Relaxed structures from a DFT study of the reaction Si2H5* → SiH2* + SiH3* (decomposition of an adsorbed fragment; the group's SiH3 moves to a surface Si atom that is three or more bonds from its site, and its Si atom bonds to a surface Si atom that is two bonds from its site) at the two atoms of one dimer (Si-Si2H5 and Si-H) on otherwise clean Si(001)-2×1

They can include metastable forms and reference structures, such as a clean host or a free molecule. Learned potentials proposed many of the starting structures, and made any amorphous part.

A slab (H38Si114), relaxed in r2SCAN+rVV10 with the first 64 atoms held:
152
Lattice="15.3748 0 0 0 15.3748 0 0 0 27.5" pbc="T T F"
H 1.922 0.789 6
H 5.766 0.789 6
H 9.609 0.789 6
H 13.453 0.789 6
H 1.922 3.055 6
H 5.766 3.055 6
H 9.609 3.055 6
H 13.453 3.055 6
H 1.922 4.633 6
H 5.766 4.633 6
H 9.609 4.633 6
H 13.453 4.633 6
H 1.922 6.899 6
H 5.766 6.899 6
H 9.609 6.899 6
H 13.453 6.899 6
H 1.922 8.476 6
H 5.766 8.476 6
H 9.609 8.476 6
H 13.453 8.476 6
H 1.922 10.742 6
H 5.766 10.742 6
H 9.609 10.742 6
H 13.453 10.742 6
H 1.922 12.32 6
H 5.766 12.32 6
H 9.609 12.32 6
H 13.453 12.32 6
H 1.922 14.586 6
H 5.766 14.586 6
H 9.609 14.586 6
H 13.453 14.586 6
Si 1.922 1.922 6.968
Si 5.766 1.922 6.968
Si 9.609 1.922 6.968
Si 13.453 1.922 6.968
Si 1.922 5.766 6.968
Si 5.766 5.766 6.968
Si 9.609 5.766 6.968
Si 13.453 5.766 6.968
Si 1.922 9.609 6.968
Si 5.766 9.609 6.968
Si 9.609 9.609 6.968
Si 13.453 9.609 6.968
Si 1.922 13.453 6.968
Si 5.766 13.453 6.968
Si 9.609 13.453 6.968
Si 13.453 13.453 6.968
Si 0 1.922 8.327
Si 3.844 1.922 8.327
Si 7.687 1.922 8.327
Si 11.531 1.922 8.327
Si 0 5.766 8.327
Si 3.844 5.766 8.327
Si 7.687 5.766 8.327
Si 11.531 5.766 8.327
Si 0 9.609 8.327
Si 3.844 9.609 8.327
Si 7.687 9.609 8.327
Si 11.531 9.609 8.327
Si 0 13.453 8.327
Si 3.844 13.453 8.327
Si 7.687 13.453 8.327
Si 11.531 13.453 8.327
Si 3.862 -0.001 9.69
Si 15.308 -0.001 9.683
Si 3.904 3.842 9.681
Si 7.67 3.844 9.687
Si 11.583 3.846 9.691
Si 15.351 3.844 9.686
Si 3.859 7.686 9.683
Si 7.633 7.687 9.678
Si 11.563 7.684 9.675
Si 15.313 7.687 9.682
Si 3.903 11.534 9.676
Si 7.674 11.534 9.682
Si 11.596 11.534 9.68
Si 15.356 11.532 9.685
Si 7.627 15.373 9.687
Si 11.541 15.373 9.691
Si 1.889 0 10.942
Si 1.948 3.842 10.938
Si 1.892 7.687 10.942
Si 9.598 7.683 10.921
Si 1.952 11.532 10.938
Si 9.642 11.542 10.937
Si 9.627 3.852 10.963
Si 9.575 15.367 10.959
Si 5.791 3.836 11.138
Si 13.473 3.847 11.148
Si 5.742 7.684 11.128
Si 13.431 7.688 11.144
Si 5.788 11.544 11.125
Si 13.481 11.529 11.142
Si 5.742 15.373 11.15
Si 13.422 15.369 11.145
Si 9.677 9.607 12.215
Si 1.919 1.923 12.268
Si 9.606 1.921 12.28
Si 1.917 5.763 12.267
Si 9.635 5.785 12.272
Si 1.926 9.611 12.266
Si 9.609 13.445 12.294
Si 1.921 13.451 12.268
Si 5.751 5.762 12.537
Si 5.752 9.617 12.512
Si 5.768 1.921 12.56
Si 13.45 1.919 12.55
Si 13.439 5.767 12.559
Si 13.444 9.61 12.552
Si 5.772 13.448 12.561
Si 13.444 13.447 12.555
Si 7.829 9.591 13.652
Si 0.103 1.815 13.805
Si 7.793 1.799 13.822
Si 3.734 2.03 13.803
Si 11.424 2.007 13.807
Si 3.732 5.653 13.802
Si 11.403 5.72 13.812
Si 7.785 5.807 13.773
Si 0.101 5.87 13.801
Si 0.105 9.506 13.797
Si 3.745 9.72 13.8
Si 11.41 9.686 13.789
Si 3.739 13.345 13.802
Si 11.426 13.316 13.83
Si 7.802 13.541 13.822
Si 0.103 13.554 13.804
Si 2.851 -0.001 14.535
Si 0.988 3.844 14.54
Si 2.86 7.689 14.53
Si 0.995 11.528 14.543
Si 10.547 15.347 14.545
Si 8.717 3.81 14.551
Si 8.657 11.525 14.689
Si 8.461 7.737 14.961
Si 10.868 7.713 14.97
Si 10.93 3.854 15.223
Si 0.638 7.689 15.249
Si 3.214 3.842 15.267
Si 3.226 11.531 15.266
Si 10.963 11.489 15.298
Si 0.629 15.371 15.257
Si 8.323 15.358 15.266
H 7.751 11.367 16.271
H 11.345 7.727 16.386
H 5.893 8.063 16.771
Si 7.363 8.22 16.967
Si 7.71 10.472 17.55
H 7.775 7.417 18.151
H 9 10.752 18.217
H 6.58 11.084 18.293

A slab (H38Si114), relaxed in r2SCAN+rVV10 with the first 64 atoms held:
152
Lattice="15.3748 0 0 0 15.3748 0 0 0 27.5" pbc="T T F"
H 1.922 0.789 6
H 5.766 0.789 6
H 9.609 0.789 6
H 13.453 0.789 6
H 1.922 3.055 6
H 5.766 3.055 6
H 9.609 3.055 6
H 13.453 3.055 6
H 1.922 4.633 6
H 5.766 4.633 6
H 9.609 4.633 6
H 13.453 4.633 6
H 1.922 6.899 6
H 5.766 6.899 6
H 9.609 6.899 6
H 13.453 6.899 6
H 1.922 8.476 6
H 5.766 8.476 6
H 9.609 8.476 6
H 13.453 8.476 6
H 1.922 10.742 6
H 5.766 10.742 6
H 9.609 10.742 6
H 13.453 10.742 6
H 1.922 12.32 6
H 5.766 12.32 6
H 9.609 12.32 6
H 13.453 12.32 6
H 1.922 14.586 6
H 5.766 14.586 6
H 9.609 14.586 6
H 13.453 14.586 6
Si 1.922 1.922 6.968
Si 5.766 1.922 6.968
Si 9.609 1.922 6.968
Si 13.453 1.922 6.968
Si 1.922 5.766 6.968
Si 5.766 5.766 6.968
Si 9.609 5.766 6.968
Si 13.453 5.766 6.968
Si 1.922 9.609 6.968
Si 5.766 9.609 6.968
Si 9.609 9.609 6.968
Si 13.453 9.609 6.968
Si 1.922 13.453 6.968
Si 5.766 13.453 6.968
Si 9.609 13.453 6.968
Si 13.453 13.453 6.968
Si 0 1.922 8.327
Si 3.844 1.922 8.327
Si 7.687 1.922 8.327
Si 11.531 1.922 8.327
Si 0 5.766 8.327
Si 3.844 5.766 8.327
Si 7.687 5.766 8.327
Si 11.531 5.766 8.327
Si 0 9.609 8.327
Si 3.844 9.609 8.327
Si 7.687 9.609 8.327
Si 11.531 9.609 8.327
Si 0 13.453 8.327
Si 3.844 13.453 8.327
Si 7.687 13.453 8.327
Si 11.531 13.453 8.327
Si 3.907 0 9.68
Si 7.673 0 9.685
Si 11.596 0 9.682
Si 15.356 0 9.688
Si 3.863 3.844 9.685
Si 7.631 3.845 9.687
Si 11.547 3.842 9.686
Si 15.313 3.842 9.681
Si 3.906 7.687 9.681
Si 7.66 7.687 9.678
Si 11.59 7.687 9.678
Si 15.359 7.687 9.686
Si 3.863 11.531 9.685
Si 7.631 11.53 9.688
Si 11.546 11.533 9.687
Si 15.313 11.533 9.68
Si 1.954 0.001 10.94
Si 9.643 0 10.942
Si 1.892 3.844 10.939
Si 1.953 7.687 10.942
Si 9.63 7.687 10.924
Si 1.892 11.531 10.939
Si 9.586 3.845 10.955
Si 9.585 11.527 10.957
Si 5.793 0.001 11.138
Si 13.478 0.001 11.148
Si 5.74 3.848 11.143
Si 13.426 3.836 11.137
Si 5.787 7.687 11.142
Si 13.475 7.687 11.136
Si 5.74 11.527 11.143
Si 13.426 11.54 11.137
Si 1.921 1.922 12.267
Si 9.608 1.917 12.277
Si 1.922 5.764 12.269
Si 9.577 5.778 12.256
Si 1.921 9.611 12.268
Si 9.576 9.593 12.259
Si 1.92 13.453 12.265
Si 9.609 13.457 12.276
Si 5.762 1.922 12.545
Si 13.461 5.76 12.536
Si 13.461 9.615 12.535
Si 5.76 13.454 12.544
Si 13.447 1.921 12.561
Si 5.772 5.767 12.555
Si 5.77 9.608 12.553
Si 13.448 13.455 12.56
Si 3.737 1.817 13.8
Si 11.418 1.802 13.823
Si 0.108 2.027 13.806
Si 7.784 2.024 13.804
Si 0.105 5.652 13.803
Si 7.81 5.721 13.791
Si 11.417 5.804 13.757
Si 3.74 5.874 13.802
Si 3.739 9.503 13.801
Si 11.419 9.572 13.759
Si 0.105 9.721 13.802
Si 7.805 9.655 13.794
Si 0.107 13.347 13.804
Si 7.783 13.359 13.8
Si 3.736 13.561 13.8
Si 11.419 13.577 13.822
Si 1.002 0 14.536
Si 2.854 3.847 14.538
Si 10.486 3.812 14.535
Si 0.983 7.687 14.53
Si 2.853 11.531 14.536
Si 10.492 11.566 14.534
Si 8.666 0.004 14.552
Si 8.331 7.691 14.999
Si 10.734 7.688 15.007
Si 8.275 3.866 15.222
Si 8.279 11.515 15.21
Si 3.225 0.001 15.261
Si 10.891 0.002 15.288
Si 0.629 3.841 15.266
Si 3.203 7.688 15.255
Si 0.628 11.533 15.264
H 11.311 7.685 16.382
H 6.081 7.494 17.194
Si 7.569 7.592 17.211
H 8.102 6.328 17.793
H 9.644 9.774 18.231
H 7.359 10.553 18.39
Si 8.25 9.381 18.562
H 8.208 8.949 19.984

A slab (H38Si114), relaxed in r2SCAN+rVV10 with the first 64 atoms held:
152
Lattice="15.3748 0 0 0 15.3748 0 0 0 25" pbc="T T F"
H 1.922 0.789 6
H 5.766 0.789 6
H 9.609 0.789 6
H 13.453 0.789 6
H 1.922 3.055 6
H 5.766 3.055 6
H 9.609 3.055 6
H 13.453 3.055 6
H 1.922 4.633 6
H 5.766 4.633 6
H 9.609 4.633 6
H 13.453 4.633 6
H 1.922 6.899 6
H 5.766 6.899 6
H 9.609 6.899 6
H 13.453 6.899 6
H 1.922 8.476 6
H 5.766 8.476 6
H 9.609 8.476 6
H 13.453 8.476 6
H 1.922 10.742 6
H 5.766 10.742 6
H 9.609 10.742 6
H 13.453 10.742 6
H 1.922 12.32 6
H 5.766 12.32 6
H 9.609 12.32 6
H 13.453 12.32 6
H 1.922 14.586 6
H 5.766 14.586 6
H 9.609 14.586 6
H 13.453 14.586 6
Si 1.922 1.922 6.968
Si 5.766 1.922 6.968
Si 9.609 1.922 6.968
Si 13.453 1.922 6.968
Si 1.922 5.766 6.968
Si 5.766 5.766 6.968
Si 9.609 5.766 6.968
Si 13.453 5.766 6.968
Si 1.922 9.609 6.968
Si 5.766 9.609 6.968
Si 9.609 9.609 6.968
Si 13.453 9.609 6.968
Si 1.922 13.453 6.968
Si 5.766 13.453 6.968
Si 9.609 13.453 6.968
Si 13.453 13.453 6.968
Si 0 1.922 8.327
Si 3.844 1.922 8.327
Si 7.687 1.922 8.327
Si 11.531 1.922 8.327
Si 0 5.766 8.327
Si 3.844 5.766 8.327
Si 7.687 5.766 8.327
Si 11.531 5.766 8.327
Si 0 9.609 8.327
Si 3.844 9.609 8.327
Si 7.687 9.609 8.327
Si 11.531 9.609 8.327
Si 0 13.453 8.327
Si 3.844 13.453 8.327
Si 7.687 13.453 8.327
Si 11.531 13.453 8.327
Si 3.862 -0.001 9.69
Si 15.308 -0.001 9.683
Si 3.903 3.842 9.681
Si 7.671 3.844 9.687
Si 11.583 3.846 9.691
Si 15.351 3.844 9.686
Si 3.859 7.686 9.683
Si 7.633 7.687 9.678
Si 11.563 7.684 9.675
Si 15.313 7.687 9.682
Si 3.903 11.534 9.676
Si 7.674 11.534 9.683
Si 11.597 11.534 9.68
Si 15.356 11.531 9.685
Si 7.627 15.373 9.687
Si 11.541 15.373 9.691
Si 1.888 -0.001 10.941
Si 1.948 3.842 10.938
Si 1.891 7.687 10.942
Si 9.598 7.684 10.921
Si 1.953 11.532 10.938
Si 9.642 11.542 10.937
Si 9.627 3.852 10.963
Si 9.575 15.367 10.959
Si 5.791 3.836 11.138
Si 13.474 3.846 11.148
Si 5.742 7.684 11.128
Si 13.432 7.688 11.144
Si 5.788 11.544 11.126
Si 13.481 11.529 11.143
Si 5.742 15.372 11.15
Si 13.422 15.37 11.145
Si 9.677 9.607 12.215
Si 1.919 1.922 12.268
Si 9.606 1.92 12.28
Si 1.918 5.762 12.267
Si 9.635 5.785 12.272
Si 1.926 9.611 12.267
Si 9.61 13.445 12.295
Si 1.921 13.451 12.268
Si 5.751 5.762 12.537
Si 5.751 9.617 12.512
Si 5.767 1.921 12.56
Si 13.451 1.918 12.55
Si 13.44 5.768 12.559
Si 13.445 9.61 12.551
Si 5.771 13.448 12.561
Si 13.445 13.447 12.555
Si 7.829 9.591 13.652
Si 0.104 1.813 13.805
Si 7.793 1.8 13.822
Si 3.733 2.03 13.804
Si 11.425 2.006 13.806
Si 3.732 5.653 13.802
Si 11.404 5.721 13.811
Si 7.785 5.807 13.774
Si 0.101 5.87 13.801
Si 0.105 9.505 13.797
Si 3.745 9.721 13.801
Si 11.41 9.686 13.789
Si 3.737 13.345 13.803
Si 11.428 13.317 13.83
Si 7.802 13.54 13.822
Si 0.104 13.554 13.804
Si 2.849 -0.001 14.536
Si 0.988 3.843 14.539
Si 2.86 7.689 14.53
Si 0.993 11.528 14.543
Si 10.548 15.347 14.545
Si 8.718 3.81 14.552
Si 8.658 11.525 14.689
Si 8.462 7.736 14.961
Si 10.869 7.713 14.97
Si 10.931 3.854 15.221
Si 0.638 7.689 15.25
Si 3.214 3.842 15.269
Si 3.225 11.532 15.268
Si 10.965 11.489 15.296
Si 0.626 15.371 15.262
Si 8.324 15.358 15.263
H 7.752 11.368 16.27
H 11.346 7.727 16.385
H 5.897 8.07 16.774
Si 7.367 8.221 16.968
Si 7.724 10.472 17.55
H 7.778 7.417 18.152
H 9.022 10.749 18.203
H 6.604 11.086 18.306

A slab (H40Si114), relaxed in r2SCAN+rVV10 with the first 64 atoms held:
154
Lattice="15.3748 0 0 0 15.3748 0 0 0 25" pbc="T T F"
H 1.922 0.789 6
H 5.766 0.789 6
H 9.609 0.789 6
H 13.453 0.789 6
H 1.922 3.055 6
H 5.766 3.055 6
H 9.609 3.055 6
H 13.453 3.055 6
H 1.922 4.633 6
H 5.766 4.633 6
H 9.609 4.633 6
H 13.453 4.633 6
H 1.922 6.899 6
H 5.766 6.899 6
H 9.609 6.899 6
H 13.453 6.899 6
H 1.922 8.476 6
H 5.766 8.476 6
H 9.609 8.476 6
H 13.453 8.476 6
H 1.922 10.742 6
H 5.766 10.742 6
H 9.609 10.742 6
H 13.453 10.742 6
H 1.922 12.32 6
H 5.766 12.32 6
H 9.609 12.32 6
H 13.453 12.32 6
H 1.922 14.586 6
H 5.766 14.586 6
H 9.609 14.586 6
H 13.453 14.586 6
Si 1.922 1.922 6.968
Si 5.766 1.922 6.968
Si 9.609 1.922 6.968
Si 13.453 1.922 6.968
Si 1.922 5.766 6.968
Si 5.766 5.766 6.968
Si 9.609 5.766 6.968
Si 13.453 5.766 6.968
Si 1.922 9.609 6.968
Si 5.766 9.609 6.968
Si 9.609 9.609 6.968
Si 13.453 9.609 6.968
Si 1.922 13.453 6.968
Si 5.766 13.453 6.968
Si 9.609 13.453 6.968
Si 13.453 13.453 6.968
Si 0 1.922 8.327
Si 3.844 1.922 8.327
Si 7.687 1.922 8.327
Si 11.531 1.922 8.327
Si 0 5.766 8.327
Si 3.844 5.766 8.327
Si 7.687 5.766 8.327
Si 11.531 5.766 8.327
Si 0 9.609 8.327
Si 3.844 9.609 8.327
Si 7.687 9.609 8.327
Si 11.531 9.609 8.327
Si 0 13.453 8.327
Si 3.844 13.453 8.327
Si 7.687 13.453 8.327
Si 11.531 13.453 8.327
Si 3.865 0.003 9.696
Si 7.63 0.004 9.695
Si 11.53 0.007 9.705
Si 15.309 0 9.683
Si 3.892 3.836 9.676
Si 7.663 3.839 9.675
Si 11.605 3.83 9.664
Si 15.366 3.84 9.684
Si 3.87 7.694 9.67
Si 7.637 7.689 9.675
Si 11.576 7.702 9.664
Si 15.329 7.69 9.673
Si 3.896 11.528 9.693
Si 7.664 11.529 9.695
Si 11.562 11.524 9.704
Si 15.342 11.532 9.691
Si 1.887 0 10.942
Si 9.648 3.811 10.899
Si 1.909 7.687 10.926
Si 9.614 7.722 10.9
Si 9.566 0.026 10.997
Si 1.949 3.848 10.958
Si 1.933 11.532 10.953
Si 9.607 11.506 10.997
Si 5.774 3.824 11.117
Si 13.484 3.833 11.125
Si 5.744 7.7 11.119
Si 13.45 7.701 11.125
Si 13.422 15.371 11.147
Si 5.748 0.01 11.164
Si 5.789 11.526 11.155
Si 13.458 11.531 11.152
Si 9.724 5.766 12.108
Si 1.916 1.918 12.278
Si 9.548 1.966 12.33
Si 1.983 5.78 12.262
Si 1.94 9.599 12.252
Si 9.588 9.568 12.332
Si 1.913 13.458 12.279
Si 9.59 13.454 12.296
Si 5.746 5.76 12.472
Si 13.486 5.766 12.501
Si 5.777 1.936 12.584
Si 13.46 1.922 12.552
Si 5.75 9.598 12.566
Si 13.419 9.606 12.56
Si 5.761 13.453 12.561
Si 13.444 13.454 12.569
Si 7.878 5.753 13.457
Si 0.135 5.803 13.747
Si 11.449 5.77 13.699
Si 0.107 1.801 13.825
Si 3.736 2.023 13.808
Si 11.421 1.98 13.793
Si 3.758 5.716 13.8
Si 0.104 9.569 13.759
Si 11.384 9.636 13.836
Si 3.706 9.663 13.782
Si 11.41 13.349 13.826
Si 3.733 13.354 13.811
Si 7.779 13.547 13.832
Si 0.102 13.571 13.824
Si 7.778 1.948 13.914
Si 7.746 9.481 13.887
Si 1.047 3.809 14.536
Si 1.032 11.562 14.539
Si 2.849 0.002 14.556
Si 8.674 11.518 14.59
Si 10.487 15.364 14.563
Si 10.776 3.917 14.976
Si 8.38 4.031 14.977
Si 8.425 7.454 14.987
Si 10.823 7.639 14.972
Si 0.809 7.684 15.001
Si 3.214 7.692 14.989
Si 8.279 0.025 15.243
Si 3.258 3.864 15.229
Si 3.244 11.51 15.229
Si 10.895 11.505 15.227
Si 0.623 15.373 15.291
H 6.107 5.747 16.278
H 11.343 3.949 16.356
H 11.36 7.561 16.364
H 0.236 7.673 16.378
Si 7.589 5.75 16.463
Si 3.996 7.866 17.191
H 5.415 8.315 17.173
H 7.874 5.755 17.927
H 3.907 6.568 17.905
H 3.191 8.878 17.921

A slab (H38Si114), relaxed in r2SCAN+rVV10 with the first 64 atoms held:
152
Lattice="15.3748 0 0 0 15.3748 0 0 0 25" pbc="T T F"
H 1.922 0.789 6
H 5.766 0.789 6
H 9.609 0.789 6
H 13.453 0.789 6
H 1.922 3.055 6
H 5.766 3.055 6
H 9.609 3.055 6
H 13.453 3.055 6
H 1.922 4.633 6
H 5.766 4.633 6
H 9.609 4.633 6
H 13.453 4.633 6
H 1.922 6.899 6
H 5.766 6.899 6
H 9.609 6.899 6
H 13.453 6.899 6
H 1.922 8.476 6
H 5.766 8.476 6
H 9.609 8.476 6
H 13.453 8.476 6
H 1.922 10.742 6
H 5.766 10.742 6
H 9.609 10.742 6
H 13.453 10.742 6
H 1.922 12.32 6
H 5.766 12.32 6
H 9.609 12.32 6
H 13.453 12.32 6
H 1.922 14.586 6
H 5.766 14.586 6
H 9.609 14.586 6
H 13.453 14.586 6
Si 1.922 1.922 6.968
Si 5.766 1.922 6.968
Si 9.609 1.922 6.968
Si 13.453 1.922 6.968
Si 1.922 5.766 6.968
Si 5.766 5.766 6.968
Si 9.609 5.766 6.968
Si 13.453 5.766 6.968
Si 1.922 9.609 6.968
Si 5.766 9.609 6.968
Si 9.609 9.609 6.968
Si 13.453 9.609 6.968
Si 1.922 13.453 6.968
Si 5.766 13.453 6.968
Si 9.609 13.453 6.968
Si 13.453 13.453 6.968
Si 0 1.922 8.327
Si 3.844 1.922 8.327
Si 7.687 1.922 8.327
Si 11.531 1.922 8.327
Si 0 5.766 8.327
Si 3.844 5.766 8.327
Si 7.687 5.766 8.327
Si 11.531 5.766 8.327
Si 0 9.609 8.327
Si 3.844 9.609 8.327
Si 7.687 9.609 8.327
Si 11.531 9.609 8.327
Si 0 13.453 8.327
Si 3.844 13.453 8.327
Si 7.687 13.453 8.327
Si 11.531 13.453 8.327
Si 3.868 0.003 9.694
Si 7.632 0.005 9.695
Si 11.529 0.007 9.705
Si 15.31 -0.001 9.682
Si 3.894 3.837 9.675
Si 7.668 3.839 9.678
Si 11.604 3.829 9.664
Si 15.368 3.841 9.684
Si 3.864 7.694 9.672
Si 7.634 7.689 9.673
Si 11.574 7.702 9.663
Si 15.329 7.691 9.674
Si 3.896 11.528 9.692
Si 7.664 11.529 9.693
Si 11.56 11.524 9.703
Si 15.343 11.531 9.692
Si 1.89 0 10.939
Si 9.652 3.807 10.908
Si 1.905 7.688 10.937
Si 9.61 7.723 10.898
Si 9.566 0.026 10.997
Si 1.952 3.848 10.958
Si 1.935 11.532 10.953
Si 9.604 11.507 10.996
Si 5.777 3.823 11.117
Si 13.485 3.831 11.122
Si 5.74 7.702 11.117
Si 13.447 7.702 11.121
Si 13.457 11.533 11.15
Si 13.422 15.37 11.144
Si 5.75 0.01 11.162
Si 5.791 11.528 11.153
Si 9.721 5.767 12.109
Si 1.921 1.916 12.274
Si 9.549 1.963 12.342
Si 1.986 5.779 12.272
Si 1.943 9.602 12.262
Si 9.585 9.569 12.33
Si 1.915 13.459 12.275
Si 9.589 13.453 12.294
Si 13.468 1.92 12.548
Si 5.745 5.761 12.467
Si 13.482 5.766 12.494
Si 5.779 1.935 12.584
Si 5.752 9.601 12.564
Si 13.409 9.607 12.556
Si 5.765 13.454 12.56
Si 13.443 13.454 12.567
Si 7.873 5.758 13.456
Si 11.454 5.779 13.699
Si 0.113 1.8 13.82
Si 3.739 2.024 13.806
Si 11.438 1.97 13.801
Si 3.767 5.713 13.802
Si 0.119 5.797 13.752
Si 0.087 9.574 13.764
Si 11.378 9.64 13.836
Si 3.715 9.67 13.786
Si 3.735 13.355 13.806
Si 11.408 13.352 13.822
Si 0.102 13.57 13.817
Si 7.782 13.553 13.832
Si 7.776 1.939 13.92
Si 7.746 9.483 13.887
Si 1.045 3.81 14.535
Si 1.028 11.56 14.54
Si 2.852 0.003 14.553
Si 8.676 11.521 14.587
Si 10.494 15.364 14.571
Si 10.752 3.913 14.913
Si 0.835 7.685 14.937
Si 8.366 4.03 14.976
Si 8.424 7.455 14.988
Si 10.822 7.645 14.975
Si 3.233 7.693 14.987
Si 3.258 3.862 15.227
Si 3.244 11.515 15.228
Si 10.895 11.51 15.229
Si 8.285 0.023 15.255
Si 0.625 15.371 15.285
H 6.107 5.75 16.277
H 11.358 7.569 16.366
Si 7.589 5.752 16.464
Si 3.977 7.853 17.203
H 5.395 8.306 17.218
H 7.873 5.756 17.928
H 3.879 6.544 17.897
H 3.152 8.853 17.927

A slab (H38Si114), relaxed in r2SCAN+rVV10 with the first 64 atoms held:
152
Lattice="15.3748 0 0 0 15.3748 0 0 0 25" pbc="T T F"
H 1.922 0.789 6
H 5.766 0.789 6
H 9.609 0.789 6
H 13.453 0.789 6
H 1.922 3.055 6
H 5.766 3.055 6
H 9.609 3.055 6
H 13.453 3.055 6
H 1.922 4.633 6
H 5.766 4.633 6
H 9.609 4.633 6
H 13.453 4.633 6
H 1.922 6.899 6
H 5.766 6.899 6
H 9.609 6.899 6
H 13.453 6.899 6
H 1.922 8.476 6
H 5.766 8.476 6
H 9.609 8.476 6
H 13.453 8.476 6
H 1.922 10.742 6
H 5.766 10.742 6
H 9.609 10.742 6
H 13.453 10.742 6
H 1.922 12.32 6
H 5.766 12.32 6
H 9.609 12.32 6
H 13.453 12.32 6
H 1.922 14.586 6
H 5.766 14.586 6
H 9.609 14.586 6
H 13.453 14.586 6
Si 1.922 1.922 6.968
Si 5.766 1.922 6.968
Si 9.609 1.922 6.968
Si 13.453 1.922 6.968
Si 1.922 5.766 6.968
Si 5.766 5.766 6.968
Si 9.609 5.766 6.968
Si 13.453 5.766 6.968
Si 1.922 9.609 6.968
Si 5.766 9.609 6.968
Si 9.609 9.609 6.968
Si 13.453 9.609 6.968
Si 1.922 13.453 6.968
Si 5.766 13.453 6.968
Si 9.609 13.453 6.968
Si 13.453 13.453 6.968
Si 0 1.922 8.327
Si 3.844 1.922 8.327
Si 7.687 1.922 8.327
Si 11.531 1.922 8.327
Si 0 5.766 8.327
Si 3.844 5.766 8.327
Si 7.687 5.766 8.327
Si 11.531 5.766 8.327
Si 0 9.609 8.327
Si 3.844 9.609 8.327
Si 7.687 9.609 8.327
Si 11.531 9.609 8.327
Si 0 13.453 8.327
Si 3.844 13.453 8.327
Si 7.687 13.453 8.327
Si 11.531 13.453 8.327
Si 3.875 -0.001 9.694
Si 15.315 0.002 9.679
Si 3.907 3.846 9.688
Si 7.671 3.844 9.699
Si 15.345 3.845 9.694
Si 11.561 3.851 9.708
Si 3.86 7.68 9.674
Si 7.637 7.686 9.678
Si 11.575 7.675 9.664
Si 15.329 7.684 9.671
Si 3.894 11.539 9.666
Si 7.658 11.536 9.67
Si 11.602 11.544 9.664
Si 15.365 11.535 9.678
Si 7.644 15.366 9.707
Si 11.528 15.365 9.709
Si 1.895 0.007 10.937
Si 1.947 3.845 10.942
Si 9.618 7.622 10.906
Si 1.9 7.683 10.939
Si 1.953 11.535 10.94
Si 9.64 11.56 10.897
Si 9.609 3.85 11.008
Si 9.581 15.354 11.031
Si 13.426 0.022 11.134
Si 5.735 7.661 11.116
Si 13.45 7.668 11.116
Si 13.484 11.542 11.121
Si 5.77 11.556 11.111
Si 5.753 0.005 11.167
Si 5.791 3.846 11.157
Si 13.46 3.853 11.155
Si 9.681 9.598 12.093
Si 1.916 1.924 12.272
Si 9.58 1.921 12.343
Si 1.913 5.766 12.273
Si 9.578 5.787 12.339
Si 1.941 9.609 12.26
Si 1.918 13.459 12.261
Si 5.725 9.61 12.449
Si 9.532 13.378 12.363
Si 13.517 9.606 12.487
Si 13.488 13.466 12.523
Si 5.776 1.93 12.58
Si 13.432 1.928 12.567
Si 5.773 5.772 12.573
Si 13.423 5.778 12.565
Si 5.758 13.445 12.571
Si 7.839 9.6 13.461
Si 11.473 9.558 13.658
Si 0.095 1.82 13.801
Si 3.734 2.035 13.809
Si 3.734 5.654 13.803
Si 11.388 5.731 13.819
Si 0.09 5.882 13.8
Si 0.13 9.499 13.792
Si 3.755 9.714 13.795
Si 3.724 13.351 13.8
Si 11.485 13.504 13.815
Si 0.116 13.574 13.809
Si 7.792 1.91 13.852
Si 11.42 2.081 13.851
Si 7.775 5.81 13.882
Si 7.736 13.462 13.919
Si 2.847 0.009 14.542
Si 0.972 3.853 14.534
Si 2.862 7.686 14.531
Si 0.992 11.536 14.528
Si 10.599 11.509 14.529
Si 10.466 0.083 14.577
Si 10.793 7.724 14.958
Si 8.398 7.88 14.961
Si 8.281 11.357 14.972
Si 8.44 3.859 15.056
Si 8.251 0.007 15.214
Si 10.864 3.905 15.242
Si 0.622 0.014 15.27
Si 3.192 3.847 15.262
Si 0.637 7.691 15.26
Si 3.216 11.53 15.252
H 11.335 7.838 16.344
H 6.189 9.613 16.468
Si 7.681 9.578 16.496
H 6.017 3.805 17.11
Si 7.5 3.907 17.195
H 7.844 5.203 17.844
H 8.126 9.61 17.918
H 8.014 2.799 18.038
